Relaxed structures: KTaO3/PbZrO3 on NdScO3(001)

Each layer is strained to the substrate's lattice, and an alloy is one ordered cell. In a superlattice, the layers' middles were held while the interfaces relaxed.

A superlattice of the two layers (K11O72Pb13Ta11Zr13), relaxed in r2SCAN:
120
Lattice="5.683 0 0 0 5.683 0 0 0 49.4814" pbc="T T T"
K 2.847 0.041 1.988
O 2.801 2.843 2.033
K 5.678 2.873 1.991
O 0.049 5.667 1.959
Ta 0.005 0.078 3.993
O 1.414 1.407 3.992
O 4.273 1.404 3.965
Ta 2.84 2.926 3.973
O 1.423 4.259 4.002
O 4.266 4.255 3.972
K 2.844 0.023 5.976
O 2.848 2.831 5.981
K 5.682 2.862 5.976
O 5.678 5.681 5.967
Ta 0 0 7.96
O 1.421 1.421 7.96
O 4.262 1.421 7.96
Ta 2.841 2.841 7.96
O 1.421 4.262 7.96
O 4.262 4.262 7.96
O 0 0 9.95
K 2.842 0 9.95
K 0 2.841 9.95
O 2.842 2.842 9.95
Ta 0 0 11.94
O 1.421 1.421 11.94
O 4.262 1.421 11.94
Ta 2.841 2.841 11.94
O 1.421 4.262 11.94
O 4.262 4.262 11.94
O 0 0 13.93
K 2.841 0 13.93
K 0 2.842 13.93
O 2.841 2.841 13.93
Ta 0.071 0.001 15.915
O 1.4 1.416 15.915
O 4.243 1.423 15.922
Ta 2.91 2.844 15.917
O 1.401 4.264 15.912
O 4.243 4.258 15.92
K 2.875 0.006 17.892
K 0.034 2.845 17.897
O 2.806 2.841 17.901
O 5.675 5.673 17.905
Ta 0.073 0.016 19.896
O 1.409 1.407 19.912
O 4.248 1.424 19.853
Ta 2.916 2.862 19.896
O 1.403 4.26 19.92
O 4.234 4.265 19.876
O 2.882 2.782 21.861
K 0.033 2.864 21.916
O 5.551 5.681 21.859
Pb 2.952 0.077 22.002
O 1.762 4.591 23.799
O 3.958 1.105 24.005
Zr 2.834 2.842 24.02
Zr 0.028 5.678 24.02
O 1.141 1.702 24.066
O 4.554 3.972 24.198
Pb 0.026 2.876 26.118
O 2.596 3.016 26.143
O 0.273 5.539 26.141
Pb 2.762 5.553 26.14
O 3.958 1.119 28.046
O 4.59 3.946 28.128
Zr 5.671 0.017 28.265
Zr 2.851 2.847 28.271
O 1.132 1.72 28.44
O 1.746 4.586 28.453
Pb 2.855 0.093 30.379
O 3.154 2.804 30.386
Pb 5.649 2.957 30.371
O 5.381 5.635 30.381
O 1.117 1.723 32.282
O 1.724 4.564 32.282
Zr 0 0 32.502
Zr 2.841 2.841 32.502
O 3.959 1.119 32.722
O 4.566 3.96 32.722
O 0.322 0.046 34.624
Pb 0.024 2.739 34.624
O 2.519 2.888 34.624
Pb 2.818 5.58 34.624
O 3.959 1.119 36.527
O 4.566 3.96 36.527
Zr 0 0 36.747
Zr 2.841 2.841 36.747
O 1.117 1.723 36.967
O 1.724 4.564 36.967
Pb 2.865 0.103 38.869
O 3.164 2.795 38.869
Pb 5.659 2.944 38.869
O 5.361 5.637 38.869
O 1.11 1.726 40.798
O 1.723 4.566 40.78
Zr 2.847 2.842 40.983
Zr 5.675 5.677 40.989
O 3.954 1.115 41.198
O 4.566 3.958 41.192
O 0.294 0.051 43.121
Pb 0.047 2.703 43.117
O 2.54 2.889 43.107
Pb 2.801 5.577 43.115
O 3.933 1.078 45.067
O 4.593 3.924 45.13
Zr 2.831 2.827 45.227
Zr 0.011 5.657 45.252
O 1.069 1.76 45.373
O 1.765 4.596 45.41
O 3.055 2.723 47.315
Pb 2.898 0.068 47.363
O 5.497 0.094 47.371
Pb 5.618 2.785 47.352
O 1.463 1.313 49.287
O 1.304 4.245 49.258
Zr 2.836 2.863 49.442
O 4.209 4.408 49.391
Ta 5.673 0.015 49.476
O 4.397 1.494 49.465
